Relaxed point defects in Ti7Pd11In2 (P4/mmm)

Each is one defect in a periodic cell, named by the atoms that it adds and removes. Nearby atoms may have rearranged, and its site needn't be the most stable one. Unless it was free, the lattice is the bulk crystal's, which may come from another functional.

One interstitial C atom (CIn8Pd44Ti28), relaxed in r2SCAN with the lattice free:
81
Lattice="6.5219 0 0 0 6.5219 0 0 0 30.1102" pbc="T T T"
Ti 0.005 3.267 1.52
Ti 0.005 0.007 1.668
Ti 3.266 3.267 1.668
Ti 3.266 0.007 2.017
Pd 1.556 1.716 2.931
Pd 4.976 1.716 2.931
Pd 1.556 4.819 2.931
Pd 4.976 4.819 2.931
Pd 0.005 0.007 4.617
Pd 3.266 0.007 4.644
Pd 3.266 3.267 4.617
Pd 0.005 3.267 4.689
Ti 1.634 1.639 6.013
Ti 4.898 1.639 6.013
Ti 1.634 4.896 6.013
Ti 4.898 4.896 6.013
Pd 0.005 0.007 7.367
Pd 3.266 0.007 7.381
Pd 0.005 3.267 7.397
Pd 3.266 3.267 7.367
Pd 1.638 1.635 8.967
Pd 4.894 1.635 8.967
Pd 1.638 4.9 8.967
Pd 4.894 4.9 8.967
Ti 0.005 0.007 10.214
Ti 3.266 0.007 10.218
Ti 0.005 3.267 10.215
Ti 3.266 3.267 10.214
Pd 1.635 1.638 11.73
Pd 4.897 1.638 11.73
Pd 1.635 4.897 11.73
Pd 4.897 4.897 11.73
In 0.005 0.007 13.384
In 3.266 0.007 13.384
In 0.005 3.267 13.386
In 3.266 3.267 13.384
Pd 1.636 1.637 15.051
Pd 4.896 1.637 15.051
Pd 1.636 4.898 15.051
Pd 4.896 4.898 15.051
In 0.005 0.007 16.718
In 3.266 0.007 16.718
In 0.005 3.267 16.716
In 3.266 3.267 16.717
Pd 1.635 1.638 18.372
Pd 4.897 1.638 18.372
Pd 1.635 4.897 18.372
Pd 4.897 4.897 18.372
Ti 0.005 0.007 19.887
Ti 3.266 0.007 19.884
Ti 0.005 3.268 19.887
Ti 3.266 3.268 19.887
Pd 1.638 1.635 21.135
Pd 4.894 1.635 21.135
Pd 1.638 4.9 21.135
Pd 4.894 4.9 21.135
Pd 0.005 0.007 22.735
Pd 3.266 0.007 22.721
Pd 0.005 3.268 22.705
Pd 3.266 3.268 22.735
Ti 1.634 1.639 24.088
Ti 4.898 1.639 24.088
Ti 1.634 4.896 24.088
Ti 4.898 4.896 24.088
Pd 0.005 3.268 25.413
Pd 0.005 0.007 25.485
Pd 3.266 0.007 25.458
Pd 3.266 3.268 25.485
Pd 1.556 1.716 27.171
Pd 4.976 1.716 27.171
Pd 1.556 4.819 27.171
Pd 4.976 4.819 27.171
Ti 3.266 0.007 28.085
Ti 0.005 0.007 28.434
Ti 3.266 3.268 28.434
Ti 0.005 3.268 28.582
C 3.266 0.007 30.106
Ti 1.807 1.466 30.106
Ti 4.725 1.466 30.106
Ti 1.807 5.069 30.106
Ti 4.725 5.069 30.106
